Relaxed structures: P21 HfZrO4(001) [ferroelectric hafnia (100)] on Ia-3 Sc2O3(100)

4 cells of HfZrO4(001) on 1 of Sc2O3(100), with [010] along [001]; the film is strained by −2.4% and −2.8% in the plane and +2.1% along its normal. The learned potential PET-MAD placed the film on the substrate, for up to three pairs of terminations. DFT then relaxed up to 6 Å on each side of the interface, with the rest of the substrate held and the rest of the film rigid, and the same atoms of each slab alone.

The strained slab of P21 HfZrO4(001) [ferroelectric hafnia (100)] alone (32 Hf, 128 O and 32 Zr atoms), relaxed in r2SCAN+rVV10:
192
Lattice="9.8413 0 0 0 9.8413 0 0 0 34.56" pbc="T T F"
O 7.142 1.851 6.79
O 2.222 6.772 6.79
O 9.294 4.656 6.873
O 4.374 9.576 6.873
O 0.486 1.733 7.084
O 5.408 6.653 7.084
O 4.278 2.989 7.177
O 9.2 7.909 7.178
Zr 5.439 1.222 7.617
Zr 0.519 6.142 7.617
Zr 8.475 3.007 7.724
Zr 3.554 7.928 7.725
Zr 2.314 2.371 7.911
Zr 7.236 7.292 7.91
Zr 4.916 4.848 8.101
Zr 9.837 9.768 8.101
O 6.791 4.134 8.365
O 1.971 4.178 8.401
O 1.87 9.056 8.364
O 6.893 9.099 8.401
O 8.653 1.385 9.139
O 3.732 6.306 9.139
O 3.68 1.487 9.184
O 8.601 6.408 9.184
O 1.244 1.347 9.465
O 6.134 1.419 9.501
O 1.214 6.34 9.501
O 6.165 6.268 9.465
O 9.08 3.83 9.701
O 4.159 8.751 9.701
O 4.325 4.035 9.895
O 9.246 8.956 9.896
Hf 2.524 0 10.355
Hf 7.369 0.085 10.372
Hf 7.445 4.92 10.355
Hf 2.449 5.006 10.372
Hf 4.875 2.31 10.812
Hf 9.812 2.282 10.797
Hf 4.892 7.203 10.797
Hf 9.796 7.231 10.812
O 1.794 3.308 11.22
O 6.714 8.228 11.221
O 6.712 3.307 11.282
O 1.791 8.228 11.282
O 3.646 0.924 11.823
O 8.556 0.952 11.83
O 8.567 5.845 11.823
O 3.635 5.872 11.83
O 6.108 0.98 12.04
O 1.187 5.9 12.04
O 1.19 0.993 12.056
O 6.11 5.913 12.056
O 4.269 3.258 12.585
O 9.19 3.258 12.585
O 4.269 8.178 12.585
O 9.19 8.178 12.585
Zr 2.411 2.328 13.098
Zr 7.332 2.328 13.098
Zr 2.411 7.249 13.098
Zr 7.332 7.249 13.098
Zr 4.875 0.052 13.453
Zr 9.795 0.052 13.453
Zr 4.875 4.973 13.453
Zr 9.795 4.973 13.453
O 1.82 4.044 13.967
O 6.741 4.044 13.967
O 1.82 8.965 13.967
O 6.741 8.965 13.967
O 3.647 1.41 14.547
O 8.568 1.41 14.547
O 3.647 6.331 14.547
O 8.568 6.331 14.547
O 1.186 1.41 14.709
O 6.107 1.41 14.709
O 1.186 6.331 14.709
O 6.107 6.331 14.709
O 4.258 4.028 15.274
O 9.178 4.028 15.274
O 4.258 8.948 15.274
O 9.178 8.948 15.274
Hf 2.426 0.065 15.777
Hf 7.346 0.065 15.777
Hf 2.426 4.985 15.777
Hf 7.346 4.985 15.777
Hf 4.884 2.328 16.134
Hf 9.805 2.328 16.134
Hf 4.884 7.249 16.134
Hf 9.805 7.249 16.134
O 1.793 3.282 16.636
O 6.714 3.282 16.636
O 1.793 8.202 16.636
O 6.714 8.202 16.636
O 3.643 0.973 17.201
O 8.563 0.973 17.201
O 3.643 5.894 17.201
O 8.563 5.894 17.201
O 1.181 0.97 17.361
O 6.102 0.97 17.361
O 1.181 5.891 17.361
O 6.102 5.891 17.361
O 4.269 3.257 17.943
O 9.19 3.257 17.943
O 4.269 8.177 17.943
O 9.19 8.177 17.943
Zr 2.411 2.327 18.456
Zr 7.332 2.327 18.456
Zr 2.411 7.247 18.456
Zr 7.332 7.247 18.456
Zr 4.875 0.051 18.811
Zr 9.795 0.051 18.811
Zr 4.875 4.971 18.811
Zr 9.795 4.971 18.811
O 1.82 4.043 19.325
O 6.741 4.043 19.325
O 1.82 8.964 19.325
O 6.741 8.964 19.325
O 3.647 1.409 19.905
O 8.568 1.409 19.905
O 3.647 6.33 19.905
O 8.568 6.33 19.905
O 1.186 1.409 20.067
O 6.107 1.409 20.067
O 1.186 6.33 20.067
O 6.107 6.33 20.067
O 4.258 4.026 20.632
O 9.178 4.026 20.632
O 4.258 8.947 20.632
O 9.178 8.947 20.632
Hf 2.426 0.064 21.135
Hf 7.346 0.064 21.135
Hf 2.426 4.984 21.135
Hf 7.346 4.984 21.135
Hf 4.884 2.327 21.492
Hf 9.805 2.327 21.492
Hf 4.884 7.248 21.492
Hf 9.805 7.248 21.492
O 1.793 3.28 21.994
O 6.714 3.28 21.994
O 1.793 8.201 21.994
O 6.714 8.201 21.994
O 3.656 0.976 22.521
O 8.576 0.976 22.521
O 3.656 5.897 22.521
O 8.576 5.897 22.521
O 1.194 0.99 22.788
O 6.114 0.99 22.788
O 1.194 5.91 22.788
O 6.114 5.91 22.788
O 4.226 3.285 23.277
O 9.146 3.285 23.277
O 4.226 8.205 23.277
O 9.146 8.205 23.277
Zr 2.436 2.341 23.84
Zr 7.356 2.341 23.84
Zr 2.436 7.262 23.84
Zr 7.356 7.262 23.84
Zr 4.882 0.031 24.166
Zr 9.803 0.031 24.166
Zr 4.882 4.952 24.166
Zr 9.803 4.952 24.166
O 1.688 3.955 24.761
O 6.609 3.955 24.761
O 1.688 8.876 24.761
O 6.609 8.876 24.761
O 3.65 1.335 25.149
O 8.571 1.335 25.149
O 3.65 6.256 25.149
O 8.571 6.256 25.149
O 1.19 1.33 25.653
O 6.111 1.33 25.653
O 1.19 6.251 25.653
O 6.111 6.251 25.653
O 4.053 3.893 25.94
O 8.974 3.893 25.94
O 4.053 8.813 25.94
O 8.974 8.813 25.94
Hf 2.492 0.022 26.612
Hf 7.413 0.022 26.612
Hf 2.492 4.943 26.612
Hf 7.413 4.943 26.612
Hf 4.893 2.386 26.838
Hf 9.814 2.386 26.838
Hf 4.893 7.307 26.838
Hf 9.814 7.307 26.838
O 1.374 3.618 27.588
O 6.295 3.618 27.588
O 1.374 8.538 27.588
O 6.295 8.538 27.588
O 3.618 1.213 27.781
O 8.539 1.213 27.781
O 3.618 6.134 27.781
O 8.539 6.134 27.781

The interface (32 Hf, 224 O, 64 Sc and 32 Zr atoms), relaxed in r2SCAN+rVV10:
352
Lattice="9.8413 0 0 0 9.8413 0 0 0 56" pbc="T T F"
O 8.388 6.138 6.516
Sc 4.569 7.184 7.707
Sc 9.37 7.322 7.679
Sc 7.641 4.934 7.894
Sc 2.415 0.118 8.035
O 1.343 8.156 8.228
O 3.66 1.528 8.522
O 6.145 6.564 8.499
O 8.879 3.501 8.585
O 3.496 5.941 8.617
O 6.584 0.968 8.714
O 3.908 8.7 8.732
O 8.446 8.693 8.678
O 6.215 3.91 8.976
O 1.175 1.056 9.133
O 8.749 6.106 9.174
Sc 5.095 0.454 9.727
Sc 7.415 2.397 9.688
Sc 5.031 5.153 9.919
Sc 2.434 7.289 9.909
Sc 2.573 2.319 10.017
Sc 7.355 7.495 9.981
Sc 9.763 9.535 9.968
Sc 9.694 4.529 10.078
O 1.097 6.072 10.831
O 8.801 1.177 10.893
O 3.891 3.724 10.86
O 5.934 8.697 10.86
O 1.532 8.728 11.139
O 3.427 1.044 11.228
O 1.197 3.401 11.189
O 6.449 6.015 11.212
O 6.106 1.559 11.289
O 8.313 3.835 11.274
O 3.746 6.428 11.282
O 8.649 8.365 11.373
Sc 7.33 0.061 12.023
Sc 2.495 4.914 12.01
Sc 4.619 2.433 12.374
Sc 9.478 2.442 12.376
Sc 0.35 7.385 12.373
Sc 5.262 7.389 12.355
Sc 7.369 4.925 12.733
Sc 2.473 9.826 12.71
O 1.17 1.522 13.427
O 6.091 3.399 13.427
O 8.671 6.442 13.427
O 3.75 8.32 13.427
O 8.32 1.066 13.531
O 3.399 3.855 13.531
O 1.522 5.987 13.531
O 6.442 8.775 13.531
O 3.855 1.17 13.882
O 8.775 3.75 13.882
O 5.987 6.091 13.882
O 1.066 8.671 13.882
Sc 0 0.351 14.821
Sc 2.46 2.46 14.821
Sc 7.381 2.46 14.821
Sc 4.921 4.57 14.821
Sc 0 5.272 14.821
Sc 2.46 7.381 14.821
Sc 7.381 7.381 14.821
Sc 4.921 9.49 14.821
O 5.987 1.17 15.76
O 1.066 3.75 15.76
O 3.855 6.091 15.76
O 8.775 8.671 15.76
O 1.522 1.066 16.111
O 6.442 3.855 16.111
O 8.32 5.987 16.111
O 3.399 8.775 16.111
O 8.671 1.522 16.215
O 3.75 3.399 16.215
O 1.17 6.442 16.215
O 6.091 8.32 16.215
Sc 7.381 0 16.93
Sc 2.46 4.921 16.93
Sc 0.351 2.46 17.281
Sc 5.272 2.46 17.281
Sc 4.57 7.381 17.281
Sc 9.49 7.381 17.281
Sc 2.46 0 17.633
Sc 7.381 4.921 17.633
O 3.75 1.522 18.347
O 8.671 3.399 18.347
O 6.091 6.442 18.347
O 1.17 8.32 18.347
O 6.442 1.066 18.452
O 1.522 3.855 18.452
O 3.399 5.987 18.452
O 8.32 8.775 18.452
O 1.066 1.17 18.803
O 5.987 3.75 18.803
O 8.775 6.091 18.803
O 3.855 8.671 18.803
Sc 4.921 0.351 19.742
Sc 2.46 2.46 19.742
Sc 7.381 2.46 19.742
Sc 0 4.57 19.742
Sc 4.921 5.272 19.742
Sc 2.46 7.381 19.742
Sc 7.381 7.381 19.742
Sc 0 9.49 19.742
O 8.775 1.17 20.68
O 3.855 3.75 20.68
O 1.066 6.091 20.68
O 5.987 8.671 20.68
O 3.399 1.066 21.032
O 8.32 3.855 21.032
O 6.442 5.987 21.032
O 1.522 8.775 21.032
O 6.091 1.522 21.136
O 1.17 3.399 21.136
O 3.75 6.442 21.136
O 8.671 8.32 21.136
Sc 7.36 0.007 21.848
Sc 2.474 4.918 21.832
Sc 4.536 2.45 22.207
Sc 9.489 2.462 22.181
Sc 0.357 7.372 22.177
Sc 5.242 7.387 22.215
Sc 2.524 9.797 22.54
Sc 7.361 4.969 22.57
O 1.194 1.473 23.144
O 6.062 3.433 23.238
O 1.522 5.974 23.29
O 3.764 8.288 23.278
O 6.423 8.783 23.344
O 8.307 1.121 23.4
O 3.357 3.838 23.374
O 8.648 6.446 23.402
O 1.069 8.632 23.633
O 3.882 1.176 23.719
O 8.744 3.752 23.745
O 5.946 6.098 23.746
Sc 0.052 0.24 24.483
Sc 7.259 2.544 24.525
Sc 0.147 5.287 24.512
Sc 2.406 2.39 24.631
Sc 7.276 7.559 24.626
Sc 4.792 4.639 24.723
Sc 2.45 7.506 24.821
Sc 4.815 9.431 24.825
O 8.606 8.906 25.441
O 3.596 5.944 25.649
O 6.192 1.1 25.652
O 1.046 3.826 25.67
O 1.11 1.231 25.824
O 3.224 8.994 25.781
O 6.353 3.797 25.932
O 0.94 6.478 25.895
O 3.695 3.147 26.001
O 6.167 8.287 26.109
Sc 2.157 5.175 26.741
Sc 7.431 9.646 26.791
Sc 5.284 2.471 26.85
Sc 0.489 2.467 27.171
O 8.502 1.577 27.442
O 1.796 3.78 28.31
O 9.043 3.836 28.542
O 8.678 8.695 28.493
O 6.152 1.145 28.562
O 4.57 3.403 28.618
O 4.234 8.456 28.603
O 6.438 6.091 28.726
O 1.508 6.302 28.659
O 1.349 1.282 28.801
Hf 7.807 2.387 29.169
Hf 2.898 2.596 29.511
Hf 7.729 7.313 29.557
Hf 2.907 7.402 29.552
Hf 0.537 4.782 29.722
Hf 0.22 9.751 29.694
Hf 5.405 4.819 29.797
Hf 5.187 9.698 29.783
O 3.574 0.89 30.308
O 8.501 1.001 30.344
O 3.714 5.778 30.311
O 8.777 5.924 30.399
O 6.694 3.455 30.645
O 1.588 8.487 30.606
O 6.52 8.391 30.744
O 1.74 3.451 30.907
O 9.173 3.566 31.15
O 9.002 8.475 31.149
O 4.184 3.501 31.167
O 4.037 8.39 31.217
O 6.131 5.818 31.549
O 1.283 5.874 31.521
O 0.999 0.832 31.575
O 5.978 0.836 31.579
Zr 7.886 4.784 32.103
Zr 2.819 9.782 32.128
Zr 2.948 4.806 32.189
Zr 7.792 9.783 32.154
Zr 0.4 7.428 32.449
Zr 0.452 2.537 32.491
Zr 5.389 2.515 32.483
Zr 5.357 7.452 32.508
O 3.508 1.602 32.996
O 8.418 1.621 33.005
O 8.477 6.488 33.03
O 3.596 6.48 33.058
O 6.614 3.886 33.522
O 1.657 8.765 33.513
O 1.689 3.904 33.581
O 6.591 8.8 33.55
O 4.159 3.862 33.794
O 9.066 3.879 33.787
O 4.123 8.821 33.792
O 9.043 8.82 33.781
O 1.072 1.579 34.318
O 5.993 1.579 34.318
O 1.072 6.5 34.318
O 5.993 6.5 34.318
Hf 2.904 2.537 34.822
Hf 7.825 2.537 34.822
Hf 2.904 7.457 34.822
Hf 7.825 7.457 34.822
Hf 0.446 4.8 35.179
Hf 5.367 4.8 35.179
Hf 0.446 9.721 35.179
Hf 5.367 9.721 35.179
O 3.537 0.833 35.681
O 8.457 0.833 35.681
O 3.537 5.754 35.681
O 8.457 5.754 35.681
O 1.687 3.446 36.245
O 6.608 3.446 36.245
O 1.687 8.366 36.245
O 6.608 8.366 36.245
O 4.149 3.443 36.406
O 9.069 3.443 36.406
O 4.149 8.363 36.406
O 9.069 8.363 36.406
O 1.061 0.808 36.988
O 5.981 0.808 36.988
O 1.061 5.729 36.988
O 5.981 5.729 36.988
Zr 2.919 4.799 37.501
Zr 7.839 4.799 37.501
Zr 2.919 9.72 37.501
Zr 7.839 9.72 37.501
Zr 0.455 2.523 37.856
Zr 5.376 2.523 37.856
Zr 0.455 7.444 37.856
Zr 5.376 7.444 37.856
O 3.51 1.594 38.37
O 8.43 1.594 38.37
O 3.51 6.515 38.37
O 8.43 6.515 38.37
O 1.683 3.881 38.95
O 6.604 3.881 38.95
O 1.683 8.802 38.95
O 6.604 8.802 38.95
O 4.144 3.881 39.112
O 9.065 3.881 39.112
O 4.144 8.802 39.112
O 9.065 8.802 39.112
O 1.072 1.578 39.676
O 5.993 1.578 39.676
O 1.072 6.499 39.676
O 5.993 6.499 39.676
Hf 2.904 2.536 40.179
Hf 7.825 2.536 40.179
Hf 2.904 7.456 40.179
Hf 7.825 7.456 40.179
Hf 0.446 4.799 40.537
Hf 5.367 4.799 40.537
Hf 0.446 9.72 40.537
Hf 5.367 9.72 40.537
O 3.537 0.832 41.039
O 8.457 0.832 41.039
O 3.537 5.753 41.039
O 8.457 5.753 41.039
O 1.687 3.444 41.603
O 6.608 3.444 41.603
O 1.687 8.365 41.603
O 6.608 8.365 41.603
O 4.149 3.441 41.764
O 9.069 3.441 41.764
O 4.149 8.362 41.764
O 9.069 8.362 41.764
O 1.061 0.807 42.346
O 5.981 0.807 42.346
O 1.061 5.728 42.346
O 5.981 5.728 42.346
Zr 2.919 4.798 42.859
Zr 7.839 4.798 42.859
Zr 2.919 9.719 42.859
Zr 7.839 9.719 42.859
Zr 0.455 2.522 43.214
Zr 5.376 2.522 43.214
Zr 0.455 7.443 43.214
Zr 5.376 7.443 43.214
O 3.51 1.593 43.728
O 8.43 1.593 43.728
O 3.51 6.514 43.728
O 8.43 6.514 43.728
O 1.673 3.876 44.262
O 6.594 3.876 44.262
O 1.673 8.796 44.262
O 6.594 8.796 44.262
O 4.136 3.864 44.54
O 9.056 3.864 44.54
O 4.136 8.784 44.54
O 9.056 8.784 44.54
O 1.122 1.545 45.006
O 6.042 1.545 45.006
O 1.122 6.466 45.006
O 6.042 6.466 45.006
Hf 2.878 2.523 45.559
Hf 7.799 2.523 45.559
Hf 2.878 7.444 45.559
Hf 7.799 7.444 45.559
Hf 0.432 4.822 45.896
Hf 5.353 4.822 45.896
Hf 0.432 9.743 45.896
Hf 5.353 9.743 45.896
O 3.657 0.935 46.488
O 8.578 0.935 46.488
O 3.657 5.856 46.488
O 8.578 5.856 46.488
O 1.66 3.503 46.86
O 6.58 3.503 46.86
O 1.66 8.424 46.86
O 6.58 8.424 46.86
O 4.12 3.533 47.337
O 9.041 3.533 47.337
O 4.12 8.454 47.337
O 9.041 8.454 47.337
O 1.249 0.935 47.654
O 6.169 0.935 47.654
O 1.249 5.856 47.654
O 6.169 5.856 47.654
Zr 2.831 4.835 48.34
Zr 7.752 4.835 48.34
Zr 2.831 9.756 48.34
Zr 7.752 9.756 48.34
Zr 0.425 2.472 48.541
Zr 5.345 2.472 48.541
Zr 0.425 7.392 48.541
Zr 5.345 7.392 48.541
O 3.943 1.239 49.331
O 8.863 1.239 49.331
O 3.943 6.16 49.331
O 8.863 6.16 49.331
O 1.694 3.631 49.516
O 6.615 3.631 49.516
O 1.694 8.552 49.516
O 6.615 8.552 49.516
